Relaxed surfaces of TiFeP (Pnma)

Miller indices refer to the conventional cell with roughly a = 6.0 Å, b = 3.6 Å, c = 6.8 Å. A slab's termination, or an adsorbate's site, needn't be the most stable one. Unless it was free, the lattice is the bulk crystal's, which may come from another functional.

A (100) slab (8 Fe, 8 P and 8 Ti atoms), relaxed in RPBE with the first 17 atoms held:
24
Lattice="3.6384 0 0 0 6.8378 0 0 0 25.9954" pbc="T T F"
Ti 2.729 1.688 6.259
Ti 0.91 5.613 6.576
Fe 0.91 2.999 7.177
P 2.729 4.188 7.479
P 0.91 0.869 7.874
Fe 2.729 6.417 8.214
Ti 2.729 2.176 9.116
Ti 0.91 4.662 9.37
Fe 0.91 0.416 10.141
P 2.729 6.011 10.596
P 0.91 2.592 10.906
Fe 2.729 3.835 11.362
Ti 2.729 1.243 12.133
Ti 0.91 5.595 12.386
Fe 0.91 3.002 13.157
P 2.729 4.246 13.613
P 0.91 0.827 13.923
Fe 2.729 6.399 14.348
Ti 2.729 2.155 15.271
Ti 0.91 4.647 15.461
Fe 0.91 0.421 16.096
P 2.729 6.077 16.616
P 0.91 2.411 17.117
Fe 2.729 3.751 17.066

A (100) slab (8 Fe, 8 P and 8 Ti atoms), relaxed in RPBE with the first 16 atoms held:
24
Lattice="3.6384 0 0 0 6.8378 0 0 0 25.9954" pbc="T T F"
P 0.91 2.423 6.375
Fe 2.729 3.763 6.424
P 2.729 6.088 6.859
Fe 0.91 0.432 7.388
Ti 0.91 4.663 8.029
Ti 2.729 2.165 8.221
Fe 2.729 6.421 9.116
P 0.91 0.827 9.572
P 2.729 4.246 9.882
Fe 0.91 3.002 10.338
Ti 0.91 5.595 11.109
Ti 2.729 1.243 11.362
Fe 2.729 3.835 12.133
P 0.91 2.592 12.589
P 2.729 6.011 12.899
Fe 0.91 0.416 13.355
Ti 0.91 4.645 14.087
Ti 2.729 2.189 14.32
Fe 2.729 6.421 15.284
P 0.91 0.888 15.598
P 2.729 4.184 15.972
Fe 0.91 3.007 16.295
Ti 0.91 5.613 16.879
Ti 2.729 1.711 17.209

A (100) slab with H added as an adsorbate (16 Fe, 1 H, 16 P and 16 Ti atoms), relaxed in RPBE with the first 32 atoms held:
49
Lattice="-7.2768 0 0 -3.6384 -6.8378 0 0 0 25.9954" pbc="T T F"
P -6.367 -4.415 6.375
P -2.729 -4.415 6.375
Fe -8.186 -3.075 6.424
Fe -4.548 -3.075 6.424
P -4.548 -0.75 6.859
P -0.91 -0.75 6.859
Fe -10.006 -6.405 7.388
Fe -6.367 -6.405 7.388
Ti -6.367 -2.174 8.029
Ti -2.729 -2.174 8.029
Ti -8.186 -4.673 8.221
Ti -4.548 -4.673 8.221
Fe -4.548 -0.416 9.116
Fe -0.91 -0.416 9.116
P -10.006 -6.011 9.572
P -6.367 -6.011 9.572
P -8.186 -2.592 9.882
P -4.548 -2.592 9.882
Fe -6.367 -3.835 10.338
Fe -2.729 -3.835 10.338
Ti -6.367 -1.243 11.109
Ti -2.729 -1.243 11.109
Ti -8.186 -5.595 11.362
Ti -4.548 -5.595 11.362
Fe -8.186 -3.002 12.133
Fe -4.548 -3.002 12.133
P -6.367 -4.246 12.589
P -2.729 -4.246 12.589
P -4.548 -0.827 12.899
P -0.91 -0.827 12.899
Fe -10.006 -6.421 13.355
Fe -6.367 -6.421 13.355
Ti -6.368 -2.184 14.108
Ti -2.728 -2.184 14.108
Ti -8.186 -4.673 14.322
Ti -4.548 -4.659 14.348
Fe -0.91 -0.424 15.134
Fe -4.548 -0.42 15.293
P -10.013 -6.003 15.608
P -6.36 -6.003 15.608
P -8.186 -2.674 15.939
P -4.548 -2.588 16.105
Fe -6.357 -3.85 16.296
Fe -2.739 -3.85 16.296
Ti -6.531 -1.22 16.984
Ti -2.565 -1.22 16.984
Ti -4.548 -5.298 17.219
Ti -8.186 -5.111 17.182
H -0.91 -0.361 18.029

A (100) slab with H added as an adsorbate (16 Fe, 1 H, 16 P and 16 Ti atoms), relaxed in RPBE with the first 32 atoms held:
49
Lattice="-7.2768 0 0 -3.6384 -6.8378 0 0 0 25.9954" pbc="T T F"
P -6.367 -4.415 6.375
P -2.729 -4.415 6.375
Fe -8.186 -3.075 6.424
Fe -4.548 -3.075 6.424
P -4.548 -0.75 6.859
P -0.91 -0.75 6.859
Fe -10.006 -6.405 7.388
Fe -6.367 -6.405 7.388
Ti -6.367 -2.174 8.029
Ti -2.729 -2.174 8.029
Ti -8.186 -4.673 8.221
Ti -4.548 -4.673 8.221
Fe -4.548 -0.416 9.116
Fe -0.91 -0.416 9.116
P -10.006 -6.011 9.572
P -6.367 -6.011 9.572
P -8.186 -2.592 9.882
P -4.548 -2.592 9.882
Fe -6.367 -3.835 10.338
Fe -2.729 -3.835 10.338
Ti -6.367 -1.243 11.109
Ti -2.729 -1.243 11.109
Ti -8.186 -5.595 11.362
Ti -4.548 -5.595 11.362
Fe -8.186 -3.002 12.133
Fe -4.548 -3.002 12.133
P -6.367 -4.246 12.589
P -2.729 -4.246 12.589
P -4.548 -0.827 12.899
P -0.91 -0.827 12.899
Fe -10.006 -6.421 13.355
Fe -6.367 -6.421 13.355
Ti -6.367 -2.185 14.081
Ti -2.729 -2.191 14.114
Ti -8.22 -4.64 14.335
Ti -4.514 -4.64 14.335
Fe -4.562 -0.418 15.267
Fe -0.895 -0.418 15.267
P -6.367 -5.955 15.505
P -10.006 -5.951 15.648
P -8.237 -2.652 16.013
P -4.497 -2.652 16.013
Fe -6.367 -3.796 16.224
Fe -2.729 -3.886 16.4
Ti -6.367 -1.274 16.867
Ti -2.729 -1.107 16.978
Ti -8.013 -5.213 17.216
Ti -4.722 -5.213 17.216
H -6.367 -6.374 18.2

A (100) slab with H added as an adsorbate (16 Fe, 1 H, 16 P and 16 Ti atoms), relaxed in RPBE with the first 32 atoms held:
49
Lattice="-7.2768 0 0 -3.6384 -6.8378 0 0 0 25.9954" pbc="T T F"
P -6.367 -4.415 6.375
P -2.729 -4.415 6.375
Fe -8.186 -3.075 6.424
Fe -4.548 -3.075 6.424
P -4.548 -0.75 6.859
P -0.91 -0.75 6.859
Fe -10.006 -6.405 7.388
Fe -6.367 -6.405 7.388
Ti -6.367 -2.174 8.029
Ti -2.729 -2.174 8.029
Ti -8.186 -4.673 8.221
Ti -4.548 -4.673 8.221
Fe -4.548 -0.416 9.116
Fe -0.91 -0.416 9.116
P -10.006 -6.011 9.572
P -6.367 -6.011 9.572
P -8.186 -2.592 9.882
P -4.548 -2.592 9.882
Fe -6.367 -3.835 10.338
Fe -2.729 -3.835 10.338
Ti -6.367 -1.243 11.109
Ti -2.729 -1.243 11.109
Ti -8.186 -5.595 11.362
Ti -4.548 -5.595 11.362
Fe -8.186 -3.002 12.133
Fe -4.548 -3.002 12.133
P -6.367 -4.246 12.589
P -2.729 -4.246 12.589
P -4.548 -0.827 12.899
P -0.91 -0.827 12.899
Fe -10.006 -6.421 13.355
Fe -6.367 -6.421 13.355
Ti -6.367 -2.193 14.086
Ti -2.729 -2.202 14.104
Ti -8.199 -4.636 14.327
Ti -4.536 -4.636 14.327
Fe -4.542 -0.413 15.276
Fe -0.916 -0.413 15.277
P -10.006 -5.957 15.589
P -6.367 -5.942 15.571
P -8.19 -2.65 15.947
P -4.546 -2.649 15.948
Fe -6.368 -3.832 16.3
Fe -2.73 -3.837 16.394
Ti -6.369 -1.24 16.872
Ti -2.728 -1.195 16.872
Ti -8.148 -5.177 17.211
Ti -4.587 -5.178 17.211
H -2.73 -4.303 17.958
